Relaxed structures from a DFT study of these cases:
- RuO4 adsorbed on a full inhibitor layer of CF3COOH (bound by CF3COOH → C2O2F3* + ½ H2; 5.6 per nm²) on bare TiN(100)
- the reaction RuO4 → RuO3* + O* at a full inhibitor layer of CF3COOH (bound by CF3COOH → C2O2F3* + ½ H2; 5.6 per nm²) on bare TiN(100)
- RuO4 adsorbed on a full inhibitor layer of CF3COOH (bound by CF3COOH → C2O2F3* + ½ H2; 5.6 per nm²), less one molecule per cell, on bare TiN(100)
- the reaction RuO4 → RuO3* + O* at a full inhibitor layer of CF3COOH (bound by CF3COOH → C2O2F3* + ½ H2; 5.6 per nm²), less one molecule per cell, on bare TiN(100)

They can include metastable forms and reference structures, such as a clean host or a free molecule. Learned potentials proposed many of the starting structures, and made any amorphous part.

A slab (C18F27N80O22RuTi80), relaxed in r2SCAN+rVV10 with the first 80 atoms held:
228
Lattice="13.3585 0 0 0 13.3585 0 0 0 25" pbc="T T F"
N 0 0 6
N 6.679 0 6
Ti 4.676 0.668 6
Ti 11.355 0.668 6
N 2.672 1.336 6
N 9.351 1.336 6
Ti 0.668 2.004 6
Ti 7.347 2.004 6
N 5.343 2.672 6
N 12.023 2.672 6
Ti 3.34 3.34 6
Ti 10.019 3.34 6
N 1.336 4.008 6
N 8.015 4.008 6
Ti 6.011 4.676 6
Ti 12.691 4.676 6
N 4.008 5.343 6
N 10.687 5.343 6
Ti 2.004 6.011 6
Ti 8.683 6.011 6
N 0 6.679 6
N 6.679 6.679 6
Ti 4.676 7.347 6
Ti 11.355 7.347 6
N 2.672 8.015 6
N 9.351 8.015 6
Ti 0.668 8.683 6
Ti 7.347 8.683 6
N 5.343 9.351 6
N 12.023 9.351 6
Ti 3.34 10.019 6
Ti 10.019 10.019 6
N 1.336 10.687 6
N 8.015 10.687 6
Ti 6.011 11.355 6
Ti 12.691 11.355 6
N 4.008 12.023 6
N 10.687 12.023 6
Ti 2.004 12.691 6
Ti 8.683 12.691 6
Ti 0 0 8.112
Ti 6.679 0 8.112
N 4.676 0.668 8.112
N 11.355 0.668 8.112
Ti 2.672 1.336 8.112
Ti 9.351 1.336 8.112
N 0.668 2.004 8.112
N 7.347 2.004 8.112
Ti 5.343 2.672 8.112
Ti 12.023 2.672 8.112
N 3.34 3.34 8.112
N 10.019 3.34 8.112
Ti 1.336 4.008 8.112
Ti 8.015 4.008 8.112
N 6.011 4.676 8.112
N 12.691 4.676 8.112
Ti 4.008 5.343 8.112
Ti 10.687 5.343 8.112
N 2.004 6.011 8.112
N 8.683 6.011 8.112
Ti 0 6.679 8.112
Ti 6.679 6.679 8.112
N 4.676 7.347 8.112
N 11.355 7.347 8.112
Ti 2.672 8.015 8.112
Ti 9.351 8.015 8.112
N 0.668 8.683 8.112
N 7.347 8.683 8.112
Ti 5.343 9.351 8.112
Ti 12.023 9.351 8.112
N 3.34 10.019 8.112
N 10.019 10.019 8.112
Ti 1.336 10.687 8.112
Ti 8.015 10.687 8.112
N 6.011 11.355 8.112
N 12.691 11.355 8.112
Ti 4.008 12.023 8.112
Ti 10.687 12.023 8.112
N 2.004 12.691 8.112
N 8.683 12.691 8.112
N 0 0.005 10.249
Ti 4.681 0.67 10.224
Ti 11.351 0.67 10.218
Ti 0.673 2.022 10.225
Ti 7.346 2.002 10.219
Ti 3.322 3.343 10.224
Ti 10.03 3.345 10.231
Ti 6.017 4.672 10.216
Ti 12.703 4.681 10.241
Ti 1.986 6.004 10.232
Ti 8.683 6.012 10.219
N 6.677 6.68 10.243
Ti 4.667 7.345 10.223
Ti 11.373 7.345 10.232
Ti 0.66 8.67 10.229
Ti 7.347 8.687 10.221
Ti 3.345 10.021 10.227
Ti 10.013 10.015 10.221
Ti 6.006 11.348 10.227
Ti 12.697 11.351 10.217
N 10.687 12.023 10.241
Ti 2.001 12.687 10.219
Ti 8.682 12.696 10.219
N 2.673 1.332 10.254
N 9.351 1.342 10.255
N 5.338 2.673 10.257
N 12.025 2.674 10.269
N 1.333 4.011 10.257
N 8.02 4.005 10.251
N 4.005 5.342 10.257
N 10.691 5.346 10.268
N 0 6.677 10.26
N 2.669 8.014 10.261
N 9.356 8.013 10.257
N 5.344 9.346 10.264
N 12.02 9.354 10.263
N 1.337 10.679 10.259
N 8.013 10.69 10.253
N 4.007 12.023 10.255
N 6.678 13.356 10.252
N 4.698 0.677 12.293
N 11.333 0.661 12.285
N 0.692 2.007 12.283
N 7.322 1.993 12.288
N 3.321 3.323 12.282
N 10.046 3.354 12.305
N 6.033 4.68 12.282
N 12.663 4.661 12.296
N 2.031 6.023 12.287
N 8.664 6.002 12.286
Ti 6.681 6.667 12.338
N 4.651 7.333 12.295
N 11.372 7.369 12.289
N 0.642 8.682 12.286
N 7.37 8.693 12.291
N 3.365 10.027 12.3
N 9.993 10.013 12.29
N 5.99 11.339 12.298
N 12.711 11.367 12.286
Ti 10.676 12.039 12.333
N 1.983 12.673 12.287
N 8.701 12.707 12.286
Ti 0 13.339 12.345
Ti 6.681 -0.001 12.361
Ti 2.673 1.326 12.357
Ti 9.344 1.344 12.367
Ti 5.349 2.671 12.366
Ti 12.027 2.652 12.39
Ti 8.011 4.006 12.355
Ti 4.013 5.343 12.362
Ti 10.677 5.347 12.384
Ti 2.679 8.022 12.371
Ti 9.34 8.02 12.363
Ti 5.352 9.334 12.386
Ti 12.008 9.378 12.38
Ti 1.342 10.688 12.37
Ti 8.014 10.693 12.363
Ti 4.008 12.017 12.363
Ti 1.342 3.997 12.58
Ti 13.354 6.698 12.576
O 13.243 0.257 14.346
O 0.1 6.521 14.347
O 6.566 6.936 14.336
O 10.811 11.794 14.328
O 2.845 1.004 14.385
O 9.186 1.688 14.391
O 12.235 2.267 14.424
O 5.179 3 14.383
O 8.175 3.702 14.365
O 1.254 4.171 14.354
O 4.204 5.03 14.369
O 10.517 5.72 14.41
O 9.524 7.74 14.374
O 2.513 8.352 14.38
O 5.574 8.956 14.429
O 11.828 9.787 14.431
O 1.478 10.352 14.389
O 7.865 11.028 14.385
O 3.856 12.347 14.381
O 6.846 13.039 14.377
C 3.391 0.016 14.934
C 12.786 1.267 14.939
C 8.748 2.736 14.926
C 4.689 4.019 14.93
C 10.083 6.768 14.944
C 6.129 7.95 14.934
C 1.96 9.33 14.939
C 11.338 10.828 14.932
C 7.353 12.034 14.934
Ru 0.685 5.355 15.705
C 9.065 2.924 16.424
C 3.604 0.109 16.462
C 12.974 1.261 16.479
F 10.312 3.398 16.479
C 4.623 4.007 16.475
O 12.709 4.73 16.5
O 2.036 5.979 16.476
C 10.328 6.946 16.465
C 6.365 7.958 16.464
C 1.8 9.231 16.474
C 11.384 10.982 16.473
C 7.284 12.014 16.478
F 11.576 7.428 16.615
F 4.809 0.669 16.658
F 0.652 8.577 16.723
F 0.448 2.25 16.822
F 3.447 3.467 16.833
F 7.171 8.978 16.765
F 6.123 11.443 16.832
F 10.918 12.177 16.836
F 0.14 0.106 16.879
F 6.943 6.826 16.858
F 12.636 10.869 16.903
F 2.691 0.872 17.045
F 5.6 3.272 16.993
F 8.246 3.804 16.992
F 4.699 5.236 16.969
F 9.474 7.813 16.987
F 2.796 8.557 17.024
F 1.742 10.433 17.033
F 8.285 11.313 16.996
F 3.591 12.27 17.03
F 7.321 13.241 16.978
F 11.818 1.437 17.108
F 9.013 1.783 17.099
F 10.229 5.809 17.132
F 5.225 8.111 17.127
F 10.648 10.041 17.056

A slab (C18F27N80O22RuTi80), relaxed in r2SCAN+rVV10 with the first 80 atoms held:
228
Lattice="13.3585 0 0 0 13.3585 0 0 0 25" pbc="T T F"
N 0 0 6
N 6.679 0 6
Ti 4.676 0.668 6
Ti 11.355 0.668 6
N 2.672 1.336 6
N 9.351 1.336 6
Ti 0.668 2.004 6
Ti 7.347 2.004 6
N 5.343 2.672 6
N 12.023 2.672 6
Ti 3.34 3.34 6
Ti 10.019 3.34 6
N 1.336 4.008 6
N 8.015 4.008 6
Ti 6.011 4.676 6
Ti 12.691 4.676 6
N 4.008 5.343 6
N 10.687 5.343 6
Ti 2.004 6.011 6
Ti 8.683 6.011 6
N 0 6.679 6
N 6.679 6.679 6
Ti 4.676 7.347 6
Ti 11.355 7.347 6
N 2.672 8.015 6
N 9.351 8.015 6
Ti 0.668 8.683 6
Ti 7.347 8.683 6
N 5.343 9.351 6
N 12.023 9.351 6
Ti 3.34 10.019 6
Ti 10.019 10.019 6
N 1.336 10.687 6
N 8.015 10.687 6
Ti 6.011 11.355 6
Ti 12.691 11.355 6
N 4.008 12.023 6
N 10.687 12.023 6
Ti 2.004 12.691 6
Ti 8.683 12.691 6
Ti 0 0 8.112
Ti 6.679 0 8.112
N 4.676 0.668 8.112
N 11.355 0.668 8.112
Ti 2.672 1.336 8.112
Ti 9.351 1.336 8.112
N 0.668 2.004 8.112
N 7.347 2.004 8.112
Ti 5.343 2.672 8.112
Ti 12.023 2.672 8.112
N 3.34 3.34 8.112
N 10.019 3.34 8.112
Ti 1.336 4.008 8.112
Ti 8.015 4.008 8.112
N 6.011 4.676 8.112
N 12.691 4.676 8.112
Ti 4.008 5.343 8.112
Ti 10.687 5.343 8.112
N 2.004 6.011 8.112
N 8.683 6.011 8.112
Ti 0 6.679 8.112
Ti 6.679 6.679 8.112
N 4.676 7.347 8.112
N 11.355 7.347 8.112
Ti 2.672 8.015 8.112
Ti 9.351 8.015 8.112
N 0.668 8.683 8.112
N 7.347 8.683 8.112
Ti 5.343 9.351 8.112
Ti 12.023 9.351 8.112
N 3.34 10.019 8.112
N 10.019 10.019 8.112
Ti 1.336 10.687 8.112
Ti 8.015 10.687 8.112
N 6.011 11.355 8.112
N 12.691 11.355 8.112
Ti 4.008 12.023 8.112
Ti 10.687 12.023 8.112
N 2.004 12.691 8.112
N 8.683 12.691 8.112
Ti 4.683 0.672 10.222
Ti 11.361 0.657 10.226
Ti 0.667 2.041 10.226
Ti 7.35 1.997 10.222
Ti 10.029 3.339 10.227
Ti 3.311 3.358 10.231
N 1.329 4.022 10.244
Ti 6.015 4.674 10.225
Ti 8.677 6.008 10.226
Ti 4.669 7.342 10.228
Ti 11.385 7.361 10.226
N 9.351 8.013 10.244
Ti 0.64 8.668 10.226
Ti 7.343 8.693 10.212
N 12.025 9.346 10.222
Ti 3.344 10.024 10.227
Ti 10.056 10.003 10.24
N 1.337 10.686 10.244
Ti 12.68 11.313 10.235
Ti 6.005 11.357 10.222
N 10.692 12.014 10.243
Ti 1.992 12.699 10.211
Ti 8.689 12.684 10.224
N 13.355 -0.001 10.259
N 2.67 1.34 10.25
N 9.355 1.333 10.255
N 5.337 2.675 10.256
N 12.023 2.678 10.27
N 8.017 4.002 10.258
Ti 12.709 4.696 10.251
N 4 5.347 10.269
N 10.689 5.345 10.271
Ti 1.977 6.009 10.253
N 0.004 6.673 10.266
N 6.677 6.682 10.258
N 2.669 8.014 10.272
N 5.342 9.351 10.254
N 8.025 10.685 10.253
N 4.004 12.03 10.257
N 6.683 13.355 10.259
N 11.331 7.353 12.198
N 0.676 8.706 12.197
N 4.699 0.68 12.286
N 11.342 0.651 12.281
Ti 2.655 1.35 12.342
N 0.677 2.008 12.265
N 7.326 1.984 12.293
N 3.326 3.336 12.263
N 10.043 3.352 12.295
N 6.036 4.681 12.294
N 8.649 6.003 12.29
N 4.648 7.342 12.297
Ti 9.335 8.049 12.334
N 7.373 8.7 12.281
N 3.363 10.045 12.291
N 10.039 9.989 12.324
Ti 1.319 10.72 12.335
N 5.994 11.347 12.298
N 12.702 11.324 12.325
Ti 10.713 11.978 12.346
N 1.975 12.682 12.276
N 8.704 12.694 12.278
Ti 13.353 -0.001 12.364
Ti 9.354 1.321 12.359
Ti 5.352 2.653 12.36
Ti 12.026 2.651 12.384
Ti 8.004 3.999 12.37
N 12.657 4.682 12.355
Ti 4.022 5.33 12.381
Ti 10.653 5.335 12.385
N 2.02 6.042 12.357
Ti 6.685 6.685 12.369
Ti 2.698 8.04 12.388
Ti 5.354 9.364 12.36
Ti 8.013 10.695 12.355
Ti 4.002 12.031 12.372
Ti 6.689 13.343 12.379
Ti 1.32 4.043 12.726
Ti 13.342 6.715 12.771
Ti 12.121 9.145 12.931
O 12.792 7.812 14.115
O 2.829 1.046 14.334
O 9.559 7.822 14.334
O 1.343 10.397 14.336
O 13.265 0.296 14.361
O 9.22 1.654 14.364
O 12.217 2.284 14.401
O 5.199 2.937 14.368
O 1.505 3.653 14.448
O 8.208 3.667 14.393
O 4.25 4.977 14.386
O 10.442 5.76 14.371
O 6.499 7.024 14.389
O 2.466 8.457 14.378
O 5.485 9.035 14.377
O 7.867 10.959 14.358
O 10.701 11.976 14.38
O 3.833 12.391 14.403
O 6.858 12.971 14.416
O 11.671 9.979 14.737
C 3.382 0.086 14.919
C 12.799 1.313 14.935
C 8.775 2.684 14.93
C 4.76 3.971 14.932
C 10.042 6.815 14.914
C 5.926 8 14.935
C 1.841 9.399 14.917
C 7.31 11.924 14.938
Ru 0.72 5.259 15.145
C 11.126 11.045 15.1
O 12.527 4.953 15.676
O 1.924 6.279 15.69
C 3.594 0.272 16.441
C 9.046 2.765 16.449
C 1.601 9.347 16.45
C 12.944 1.327 16.478
C 4.938 4.046 16.466
C 10.174 6.943 16.453
C 5.657 7.868 16.454
C 7.086 11.735 16.457
F 10.289 3.232 16.607
F 4.584 7.084 16.599
C 11.01 11.239 16.63
F 5.794 11.453 16.643
F 4.9 0.439 16.659
F 5.922 4.913 16.722
F 0.479 8.663 16.691
F 11.4 7.375 16.752
F 0.47 0.417 16.872
F 2.957 1.352 16.884
F 13.329 2.522 16.914
F 9.291 7.827 16.914
F 1.448 10.581 16.927
F 7.806 10.713 16.92
F 10.14 12.204 16.922
F 11.761 1.029 17.026
F 8.965 1.564 17.012
F 5.291 2.876 16.979
F 5.391 9.039 17.013
F 8.197 3.584 17.057
F 3.818 4.458 17.054
F 9.963 5.779 17.053
F 6.695 7.326 17.08
F 2.61 8.766 17.081
F 12.213 11.584 17.105
F 3.177 12.567 17.121
F 7.392 12.829 17.142
F 10.628 10.117 17.226

A slab (C18F27N80O22RuTi80), relaxed in r2SCAN+rVV10 with the first 80 atoms held:
228
Lattice="13.3585 0 0 0 13.3585 0 0 0 25" pbc="T T F"
N 0 0 6
N 6.679 0 6
Ti 4.676 0.668 6
Ti 11.355 0.668 6
N 2.672 1.336 6
N 9.351 1.336 6
Ti 0.668 2.004 6
Ti 7.347 2.004 6
N 5.343 2.672 6
N 12.023 2.672 6
Ti 3.34 3.34 6
Ti 10.019 3.34 6
N 1.336 4.008 6
N 8.015 4.008 6
Ti 6.011 4.676 6
Ti 12.691 4.676 6
N 4.008 5.343 6
N 10.687 5.343 6
Ti 2.004 6.011 6
Ti 8.683 6.011 6
N 0 6.679 6
N 6.679 6.679 6
Ti 4.676 7.347 6
Ti 11.355 7.347 6
N 2.672 8.015 6
N 9.351 8.015 6
Ti 0.668 8.683 6
Ti 7.347 8.683 6
N 5.343 9.351 6
N 12.023 9.351 6
Ti 3.34 10.019 6
Ti 10.019 10.019 6
N 1.336 10.687 6
N 8.015 10.687 6
Ti 6.011 11.355 6
Ti 12.691 11.355 6
N 4.008 12.023 6
N 10.687 12.023 6
Ti 2.004 12.691 6
Ti 8.683 12.691 6
Ti 0 0 8.112
Ti 6.679 0 8.112
N 4.676 0.668 8.112
N 11.355 0.668 8.112
Ti 2.672 1.336 8.112
Ti 9.351 1.336 8.112
N 0.668 2.004 8.112
N 7.347 2.004 8.112
Ti 5.343 2.672 8.112
Ti 12.023 2.672 8.112
N 3.34 3.34 8.112
N 10.019 3.34 8.112
Ti 1.336 4.008 8.112
Ti 8.015 4.008 8.112
N 6.011 4.676 8.112
N 12.691 4.676 8.112
Ti 4.008 5.343 8.112
Ti 10.687 5.343 8.112
N 2.004 6.011 8.112
N 8.683 6.011 8.112
Ti 0 6.679 8.112
Ti 6.679 6.679 8.112
N 4.676 7.347 8.112
N 11.355 7.347 8.112
Ti 2.672 8.015 8.112
Ti 9.351 8.015 8.112
N 0.668 8.683 8.112
N 7.347 8.683 8.112
Ti 5.343 9.351 8.112
Ti 12.023 9.351 8.112
N 3.34 10.019 8.112
N 10.019 10.019 8.112
Ti 1.336 10.687 8.112
Ti 8.015 10.687 8.112
N 6.011 11.355 8.112
N 12.691 11.355 8.112
Ti 4.008 12.023 8.112
Ti 10.687 12.023 8.112
N 2.004 12.691 8.112
N 8.683 12.691 8.112
Ti 4.682 0.675 10.226
Ti 11.362 0.655 10.229
Ti 0.671 2.036 10.23
Ti 7.346 1.997 10.225
Ti 10.025 3.337 10.221
Ti 3.311 3.352 10.235
N 1.33 4.02 10.244
Ti 6.014 4.67 10.222
Ti 12.708 4.696 10.244
Ti 1.975 6.01 10.248
Ti 8.677 6.008 10.222
Ti 4.67 7.345 10.222
Ti 11.384 7.363 10.224
N 9.352 8.014 10.247
Ti 0.639 8.671 10.226
Ti 7.346 8.693 10.212
N 12.025 9.348 10.224
Ti 3.344 10.023 10.224
Ti 10.056 10.004 10.243
N 1.336 10.689 10.246
Ti 12.68 11.317 10.24
Ti 6.008 11.355 10.221
N 10.692 12.014 10.247
Ti 1.989 12.703 10.216
Ti 8.691 12.684 10.227
N 13.355 0 10.269
N 2.671 1.339 10.261
N 9.354 1.332 10.257
N 5.336 2.675 10.263
N 12.023 2.677 10.262
N 8.015 4.002 10.255
N 3.999 5.347 10.263
N 10.688 5.345 10.264
N 0.003 6.674 10.266
N 6.677 6.681 10.252
N 2.668 8.016 10.268
N 5.344 9.35 10.256
N 8.026 10.685 10.253
N 4.005 12.029 10.251
N 6.683 13.355 10.26
N 11.329 7.351 12.195
N 0.677 8.71 12.196
N 4.699 0.68 12.293
N 11.34 0.652 12.288
N 0.678 2.008 12.27
N 7.321 1.985 12.295
N 3.329 3.334 12.261
N 10.039 3.351 12.291
N 6.033 4.682 12.29
N 12.655 4.682 12.343
N 2.017 6.043 12.345
N 8.651 6 12.286
N 4.649 7.343 12.293
Ti 9.337 8.045 12.342
N 7.376 8.697 12.281
N 3.365 10.041 12.285
N 10.04 9.986 12.329
Ti 1.316 10.726 12.338
N 5.997 11.343 12.296
N 12.703 11.329 12.332
N 1.975 12.684 12.284
N 8.704 12.694 12.28
Ti 13.349 0.014 12.386
Ti 2.667 1.334 12.367
Ti 9.358 1.324 12.362
Ti 5.346 2.668 12.381
Ti 12.018 2.662 12.367
Ti 8.008 4 12.366
Ti 4.017 5.345 12.367
Ti 10.653 5.331 12.374
Ti 6.688 6.676 12.356
Ti 2.696 8.045 12.384
Ti 5.358 9.352 12.366
Ti 8.011 10.695 12.355
Ti 4.012 12.016 12.356
Ti 10.713 11.977 12.353
Ti 6.686 13.348 12.378
Ti 1.322 4.037 12.708
Ti 13.34 6.708 12.759
Ti 12.124 9.141 12.93
O 12.793 7.804 14.107
O 1.343 10.399 14.343
O 13.243 0.36 14.408
O 2.853 0.97 14.383
O 9.162 1.643 14.377
O 12.169 2.335 14.364
O 5.12 2.981 14.393
O 1.551 3.672 14.432
O 8.149 3.656 14.381
O 4.193 5.029 14.363
O 10.463 5.734 14.353
O 6.523 6.987 14.364
O 9.575 7.793 14.352
O 2.472 8.462 14.367
O 5.509 8.999 14.394
O 7.867 10.963 14.356
O 10.708 11.969 14.393
O 3.847 12.308 14.364
O 6.848 12.971 14.416
O 11.695 9.978 14.736
C 12.745 1.383 14.942
C 8.596 2.617 14.929
C 4.619 3.998 14.936
C 10.07 6.783 14.914
C 5.962 7.959 14.931
C 1.84 9.394 14.916
C 7.308 11.927 14.937
C 3.367 13.324 14.928
Ru 0.696 5.247 15.12
C 11.146 11.039 15.107
O 1.854 6.329 15.633
O 12.531 4.867 15.69
C 8.325 2.495 16.446
C 5.728 7.781 16.448
C 1.603 9.31 16.448
C 12.86 1.52 16.48
C 4.573 4.019 16.484
C 10.243 6.878 16.451
C 7.097 11.737 16.456
C 3.485 13.343 16.469
F 7.047 2.112 16.588
F 4.607 7.065 16.586
C 11.012 11.19 16.642
F 5.813 11.423 16.645
F 11.443 7.402 16.717
F 0.548 8.53 16.693
F 4.725 0.373 16.785
F 0.45 2.413 16.778
F 5.705 4.592 16.92
F 3.534 4.713 16.93
F 1.343 10.515 16.941
F 7.843 10.738 16.919
F 13.177 0.359 17.041
F 2.616 0.827 17.012
F 9.105 1.587 17.014
F 11.706 1.947 16.987
F 4.498 2.798 16.985
F 10.154 5.685 17.02
F 6.733 7.121 17.013
F 9.312 7.675 16.971
F 3.283 12.132 16.977
F 10.329 12.293 16.954
F 8.488 3.66 17.061
F 2.669 8.813 17.065
F 5.568 8.938 17.072
F 10.387 10.13 17.147
F 7.379 12.839 17.139
F 12.222 11.261 17.192
